Relaxed structures from a DFT study of SiCl adsorbed on Si-terminated PtSi(011) (axes b < a < c)

They can include metastable forms and reference structures, such as a clean host or a free molecule. Learned potentials proposed many of the starting structures, and made any amorphous part.

A slab (ClPt48Si49), relaxed in rev-vdW-DF2 with the first 48 atoms held:
98
Lattice="13.2958 0 0 -5.9615 11.8844 0 0 0 25" pbc="T T F"
Si 6.135 1.099 6
Si 12.101 1.52 6
Si 1.321 4.07 6
Si 7.286 4.491 6
Si -3.494 7.041 6
Si 2.472 7.462 6
Si 4.988 10.012 6
Si -2.342 10.433 6
Pt 3.877 0.831 6.859
Pt 8.06 2.352 6.859
Pt -0.938 3.802 6.859
Pt 3.245 5.323 6.859
Pt 7.544 6.773 6.859
Pt -1.569 8.294 6.859
Pt 2.729 9.744 6.859
Pt 6.912 11.265 6.859
Pt 10.164 0.376 7.21
Pt 1.167 1.826 7.21
Pt 5.35 3.347 7.21
Pt 9.648 4.797 7.21
Pt 0.535 6.318 7.21
Pt 4.834 7.768 7.21
Pt -4.279 9.289 7.21
Pt 0.019 10.739 7.21
Si 7.906 0.108 8.069
Si 10.422 2.658 8.069
Si 3.091 3.079 8.069
Si 5.607 5.629 8.069
Si -1.723 6.051 8.069
Si 0.793 8.601 8.069
Si 6.758 9.022 8.069
Si -4.021 11.572 8.069
Si 4.608 0.151 9.099
Si 7.124 2.701 9.099
Si -0.206 3.122 9.099
Si 2.31 5.672 9.099
Si 8.275 6.093 9.099
Si -2.505 8.643 9.099
Si 3.461 9.065 9.099
Si 5.977 11.615 9.099
Pt 0.567 0.984 9.958
Pt 4.866 2.433 9.958
Pt 9.049 3.955 9.958
Pt 0.051 5.405 9.958
Pt 4.234 6.926 9.958
Pt 8.533 8.376 9.958
Pt -0.58 9.897 9.958
Pt 3.719 11.347 9.958
Pt 6.955 0.473 10.263
Pt 11.177 1.973 10.26
Pt 2.153 3.445 10.282
Pt 6.354 4.944 10.264
Pt -2.68 6.42 10.286
Pt 1.539 7.916 10.259
Pt 5.812 9.382 10.276
Pt -3.265 10.879 10.253
Si 2.867 1.292 11.122
Si 8.948 1.638 11.121
Si -1.986 4.273 11.118
Si 6.53 7.238 11.121
Si -0.714 7.622 11.116
Si 1.706 10.215 11.123
Si 7.81 10.544 11.128
Si 4.122 4.618 11.21
Si 0.752 4.575 12.198
Si -0.416 1.201 12.284
Si 5.556 1.649 12.282
Si 8.084 4.192 12.299
Si 3.307 7.17 12.261
Si 9.257 7.575 12.293
Si -1.555 10.125 12.311
Si 4.422 10.556 12.298
Pt 1.021 6.954 12.947
Pt 10.566 0.988 13.024
Pt 1.559 2.396 13.013
Pt 5.74 3.964 13.045
Pt -3.867 9.888 13.035
Pt 0.423 11.341 13.04
Pt 10.052 5.376 13.115
Pt 5.251 8.355 13.07
Pt 3.612 0.435 13.209
Pt 7.855 1.902 13.204
Pt -1.212 3.396 13.177
Pt 7.305 6.374 13.198
Pt 2.478 9.367 13.201
Pt 6.716 10.793 13.213
Pt -1.728 7.817 13.262
Pt 3.007 4.844 13.481
Si 1.321 0.169 14.15
Si 3.912 2.685 14.249
Si 9.802 3.115 14.18
Si -0.941 5.653 14.174
Si 5.038 6.126 14.175
Si 7.546 8.664 14.203
Si 0.19 9.095 14.164
Si 2.703 11.648 14.184
Si 1.315 5.647 15.01
Cl 1.726 6.667 16.775

A slab (ClPt48Si49), relaxed in rev-vdW-DF2 with the first 48 atoms held:
98
Lattice="13.2958 0 0 -5.9615 11.8844 0 0 0 25" pbc="T T F"
Si 6.135 1.099 6
Si 12.101 1.52 6
Si 1.321 4.07 6
Si 7.286 4.491 6
Si -3.494 7.041 6
Si 2.472 7.462 6
Si 4.988 10.012 6
Si -2.342 10.433 6
Pt 3.877 0.831 6.859
Pt 8.06 2.352 6.859
Pt -0.938 3.802 6.859
Pt 3.245 5.323 6.859
Pt 7.544 6.773 6.859
Pt -1.569 8.294 6.859
Pt 2.729 9.744 6.859
Pt 6.912 11.265 6.859
Pt 10.164 0.376 7.21
Pt 1.167 1.826 7.21
Pt 5.35 3.347 7.21
Pt 9.648 4.797 7.21
Pt 0.535 6.318 7.21
Pt 4.834 7.768 7.21
Pt -4.279 9.289 7.21
Pt 0.019 10.739 7.21
Si 7.906 0.108 8.069
Si 10.422 2.658 8.069
Si 3.091 3.079 8.069
Si 5.607 5.629 8.069
Si -1.723 6.051 8.069
Si 0.793 8.601 8.069
Si 6.758 9.022 8.069
Si -4.021 11.572 8.069
Si 4.608 0.151 9.099
Si 7.124 2.701 9.099
Si -0.206 3.122 9.099
Si 2.31 5.672 9.099
Si 8.275 6.093 9.099
Si -2.505 8.643 9.099
Si 3.461 9.065 9.099
Si 5.977 11.615 9.099
Pt 0.567 0.984 9.958
Pt 4.866 2.433 9.958
Pt 9.049 3.955 9.958
Pt 0.051 5.405 9.958
Pt 4.234 6.926 9.958
Pt 8.533 8.376 9.958
Pt -0.58 9.897 9.958
Pt 3.719 11.347 9.958
Pt 6.955 0.474 10.262
Pt 11.166 1.962 10.269
Pt 2.145 3.441 10.257
Pt 6.363 4.935 10.26
Pt -2.694 6.42 10.269
Pt 1.54 7.902 10.288
Pt 5.805 9.392 10.268
Pt -3.268 10.882 10.266
Si -1.936 4.272 11.05
Si 2.855 1.298 11.115
Si 8.932 1.64 11.143
Si 4.134 4.61 11.122
Si 6.501 7.245 11.105
Si -0.691 7.586 11.123
Si 1.699 10.216 11.127
Si 7.797 10.554 11.124
Si -0.427 1.2 12.264
Si 5.555 1.666 12.297
Si 8.047 4.211 12.302
Si 0.742 4.604 12.27
Si 3.216 7.168 12.301
Si 9.19 7.634 12.258
Si -1.553 10.164 12.3
Si 4.369 10.559 12.294
Pt 1.558 2.418 13.023
Pt 10.011 5.482 12.984
Pt 5.199 8.383 13.042
Pt -3.892 9.91 13.05
Pt 0.426 11.388 13.048
Pt 10.525 0.956 13.073
Pt -1.226 3.377 13.103
Pt 5.731 3.96 13.066
Pt 0.895 6.885 13.127
Pt 3.592 0.432 13.2
Pt 3.032 4.872 13.204
Pt 7.221 6.393 13.181
Pt -1.77 7.887 13.202
Pt 2.414 9.331 13.209
Pt 6.688 10.821 13.206
Pt 7.873 1.954 13.275
Si -1.019 5.644 14.131
Si 1.305 0.179 14.157
Si 3.816 2.716 14.166
Si 9.869 3.127 14.182
Si 4.958 6.129 14.172
Si 7.481 8.672 14.157
Si 0.147 9.114 14.186
Si 2.666 11.617 14.187
Si 10.397 5.055 15.448
Cl 9.251 6.212 16.752

A slab (ClPt48Si49), relaxed in rev-vdW-DF2 with the first 48 atoms held:
98
Lattice="13.2958 0 0 -5.9615 11.8844 0 0 0 25" pbc="T T F"
Si 6.135 1.099 6
Si 12.101 1.52 6
Si 1.321 4.07 6
Si 7.286 4.491 6
Si -3.494 7.041 6
Si 2.472 7.462 6
Si 4.988 10.012 6
Si -2.342 10.433 6
Pt 3.877 0.831 6.859
Pt 8.06 2.352 6.859
Pt -0.938 3.802 6.859
Pt 3.245 5.323 6.859
Pt 7.544 6.773 6.859
Pt -1.569 8.294 6.859
Pt 2.729 9.744 6.859
Pt 6.912 11.265 6.859
Pt 10.164 0.376 7.21
Pt 1.167 1.826 7.21
Pt 5.35 3.347 7.21
Pt 9.648 4.797 7.21
Pt 0.535 6.318 7.21
Pt 4.834 7.768 7.21
Pt -4.279 9.289 7.21
Pt 0.019 10.739 7.21
Si 7.906 0.108 8.069
Si 10.422 2.658 8.069
Si 3.091 3.079 8.069
Si 5.607 5.629 8.069
Si -1.723 6.051 8.069
Si 0.793 8.601 8.069
Si 6.758 9.022 8.069
Si -4.021 11.572 8.069
Si 4.608 0.151 9.099
Si 7.124 2.701 9.099
Si -0.206 3.122 9.099
Si 2.31 5.672 9.099
Si 8.275 6.093 9.099
Si -2.505 8.643 9.099
Si 3.461 9.065 9.099
Si 5.977 11.615 9.099
Pt 0.567 0.984 9.958
Pt 4.866 2.433 9.958
Pt 9.049 3.955 9.958
Pt 0.051 5.405 9.958
Pt 4.234 6.926 9.958
Pt 8.533 8.376 9.958
Pt -0.58 9.897 9.958
Pt 3.719 11.347 9.958
Pt 6.357 4.936 10.247
Pt -3.271 10.887 10.249
Pt 6.963 0.471 10.275
Pt 11.18 1.962 10.254
Pt 2.141 3.448 10.262
Pt -2.665 6.4 10.322
Pt 1.535 7.915 10.259
Pt 5.806 9.399 10.297
Si 2.855 1.302 11.12
Si 8.963 1.626 11.133
Si -1.937 4.258 11.123
Si 4.131 4.611 11.121
Si 6.486 7.241 11.114
Si 1.72 10.206 11.125
Si 7.796 10.572 11.134
Si -0.692 7.581 11.221
Si 9.237 7.585 12.121
Si -0.404 1.225 12.315
Si 5.575 1.621 12.296
Si 8.095 4.161 12.285
Si 0.736 4.628 12.283
Si 3.286 7.172 12.306
Si -1.517 10.106 12.3
Si 4.465 10.531 12.31
Pt 10.592 0.963 13.036
Pt 1.574 2.439 13.035
Pt 5.755 3.931 13.006
Pt 0.929 6.943 13.042
Pt -3.832 9.883 12.972
Pt 5.283 8.337 13.135
Pt 0.451 11.317 13.059
Pt 3.622 0.417 13.185
Pt 7.879 1.876 13.223
Pt -1.234 3.436 13.217
Pt 3.049 4.876 13.208
Pt 9.993 5.451 13.197
Pt 7.277 6.337 13.156
Pt 2.501 9.339 13.205
Pt 6.783 10.802 13.275
Pt -1.804 7.848 13.48
Si 1.366 0.187 14.148
Si 3.852 2.715 14.173
Si 9.802 3.121 14.18
Si 5.012 6.075 14.158
Si 7.631 8.624 14.169
Si 0.213 9.096 14.186
Si 2.735 11.626 14.211
Si -0.799 5.644 14.332
Si 9.522 7.257 14.892
Cl 9.677 6.68 16.884

A slab (ClPt48Si49), relaxed in rev-vdW-DF2 with the first 48 atoms held:
98
Lattice="13.2958 0 0 -5.9615 11.8844 0 0 0 25" pbc="T T F"
Si 6.135 1.099 6
Si 12.101 1.52 6
Si 1.321 4.07 6
Si 7.286 4.491 6
Si -3.494 7.041 6
Si 2.472 7.462 6
Si 4.988 10.012 6
Si -2.342 10.433 6
Pt 3.877 0.831 6.859
Pt 8.06 2.352 6.859
Pt -0.938 3.802 6.859
Pt 3.245 5.323 6.859
Pt 7.544 6.773 6.859
Pt -1.569 8.294 6.859
Pt 2.729 9.744 6.859
Pt 6.912 11.265 6.859
Pt 10.164 0.376 7.21
Pt 1.167 1.826 7.21
Pt 5.35 3.347 7.21
Pt 9.648 4.797 7.21
Pt 0.535 6.318 7.21
Pt 4.834 7.768 7.21
Pt -4.279 9.289 7.21
Pt 0.019 10.739 7.21
Si 7.906 0.108 8.069
Si 10.422 2.658 8.069
Si 3.091 3.079 8.069
Si 5.607 5.629 8.069
Si -1.723 6.051 8.069
Si 0.793 8.601 8.069
Si 6.758 9.022 8.069
Si -4.021 11.572 8.069
Si 4.608 0.151 9.099
Si 7.124 2.701 9.099
Si -0.206 3.122 9.099
Si 2.31 5.672 9.099
Si 8.275 6.093 9.099
Si -2.505 8.643 9.099
Si 3.461 9.065 9.099
Si 5.977 11.615 9.099
Pt 0.567 0.984 9.958
Pt 4.866 2.433 9.958
Pt 9.049 3.955 9.958
Pt 0.051 5.405 9.958
Pt 4.234 6.926 9.958
Pt 8.533 8.376 9.958
Pt -0.58 9.897 9.958
Pt 3.719 11.347 9.958
Pt 6.944 0.494 10.252
Pt 11.172 1.958 10.289
Pt 2.138 3.446 10.266
Pt 6.362 4.939 10.267
Pt -2.676 6.412 10.259
Pt 1.539 7.914 10.274
Pt 5.809 9.385 10.257
Pt -3.27 10.877 10.26
Si 2.836 1.3 11.115
Si 8.943 1.646 11.126
Si -1.973 4.269 11.13
Si 4.131 4.605 11.122
Si 6.521 7.241 11.113
Si -0.703 7.58 11.149
Si 1.721 10.229 11.057
Si 7.793 10.553 11.123
Si -0.47 1.218 12.299
Si 5.525 1.656 12.273
Si 8.063 4.209 12.287
Si 0.689 4.597 12.295
Si 3.234 7.114 12.26
Si 9.217 7.6 12.3
Si -1.609 10.143 12.288
Si 4.372 10.536 12.286
Pt 0.398 11.343 12.949
Pt 1.525 2.423 13.038
Pt 5.726 3.951 13.047
Pt 10.037 5.428 13.046
Pt 5.225 8.344 13.011
Pt 10.494 0.923 13.141
Pt 0.87 6.886 13.063
Pt 2.439 9.248 13.102
Pt -3.917 9.902 13.062
Pt 3.566 0.436 13.192
Pt 7.842 1.943 13.205
Pt -1.274 3.368 13.213
Pt 3.01 4.858 13.2
Pt 7.253 6.365 13.197
Pt 6.676 10.813 13.203
Pt -1.776 7.883 13.287
Si 2.57 11.636 14.139
Si 1.281 0.18 14.163
Si 3.81 2.716 14.165
Si 9.761 3.174 14.2
Si -1.007 5.667 14.167
Si 4.963 6.102 14.151
Si 7.467 8.656 14.163
Si 0.185 9.149 14.152
Si 1.927 9.87 15.569
Cl 3.074 8.8 16.939

A slab (ClPt48Si49), relaxed in rev-vdW-DF2 with the first 48 atoms held:
98
Lattice="13.2958 0 0 -5.9615 11.8844 0 0 0 25" pbc="T T F"
Si 6.135 1.099 6
Si 12.101 1.52 6
Si 1.321 4.07 6
Si 7.286 4.491 6
Si -3.494 7.041 6
Si 2.472 7.462 6
Si 4.988 10.012 6
Si -2.342 10.433 6
Pt 3.877 0.831 6.859
Pt 8.06 2.352 6.859
Pt -0.938 3.802 6.859
Pt 3.245 5.323 6.859
Pt 7.544 6.773 6.859
Pt -1.569 8.294 6.859
Pt 2.729 9.744 6.859
Pt 6.912 11.265 6.859
Pt 10.164 0.376 7.21
Pt 1.167 1.826 7.21
Pt 5.35 3.347 7.21
Pt 9.648 4.797 7.21
Pt 0.535 6.318 7.21
Pt 4.834 7.768 7.21
Pt -4.279 9.289 7.21
Pt 0.019 10.739 7.21
Si 7.906 0.108 8.069
Si 10.422 2.658 8.069
Si 3.091 3.079 8.069
Si 5.607 5.629 8.069
Si -1.723 6.051 8.069
Si 0.793 8.601 8.069
Si 6.758 9.022 8.069
Si -4.021 11.572 8.069
Si 4.608 0.151 9.099
Si 7.124 2.701 9.099
Si -0.206 3.122 9.099
Si 2.31 5.672 9.099
Si 8.275 6.093 9.099
Si -2.505 8.643 9.099
Si 3.461 9.065 9.099
Si 5.977 11.615 9.099
Pt 0.567 0.984 9.958
Pt 4.866 2.433 9.958
Pt 9.049 3.955 9.958
Pt 0.051 5.405 9.958
Pt 4.234 6.926 9.958
Pt 8.533 8.376 9.958
Pt -0.58 9.897 9.958
Pt 3.719 11.347 9.958
Pt 6.955 0.472 10.267
Pt 11.176 1.958 10.261
Pt 2.135 3.442 10.259
Pt 6.369 4.952 10.291
Pt -2.675 6.402 10.303
Pt 1.538 7.907 10.255
Pt 5.791 9.404 10.278
Pt -3.272 10.886 10.253
Si 2.848 1.298 11.121
Si 8.949 1.627 11.123
Si -1.958 4.261 11.103
Si 4.128 4.599 11.094
Si 6.513 7.272 11.08
Si -0.686 7.576 11.147
Si 1.701 10.208 11.122
Si 7.793 10.561 11.126
Si 9.22 7.573 12.227
Si -0.436 1.227 12.297
Si 5.526 1.618 12.292
Si 8.095 4.155 12.283
Si 0.705 4.618 12.284
Si 3.247 7.178 12.299
Si -1.559 10.13 12.291
Si 4.413 10.531 12.292
Pt 10.547 0.961 13.037
Pt 1.541 2.436 13.023
Pt -3.898 9.88 13.005
Pt 0.422 11.338 13.047
Pt 5.697 3.889 13.089
Pt 7.226 6.242 13.126
Pt 0.923 6.919 13.05
Pt 5.263 8.336 13.086
Pt 3.571 0.4 13.196
Pt 7.849 1.901 13.209
Pt -1.281 3.416 13.195
Pt 3.044 4.867 13.178
Pt -1.782 7.861 13.242
Pt 2.455 9.336 13.199
Pt 6.712 10.818 13.23
Pt 9.988 5.485 13.348
Si 4.998 6.094 14.102
Si 1.312 0.17 14.162
Si 3.804 2.685 14.157
Si 9.782 3.079 14.223
Si -0.945 5.666 14.235
Si 7.547 8.656 14.164
Si 0.171 9.081 14.164
Si 2.685 11.623 14.187
Si 8.677 6.652 15.138
Cl 4.681 6.247 16.15
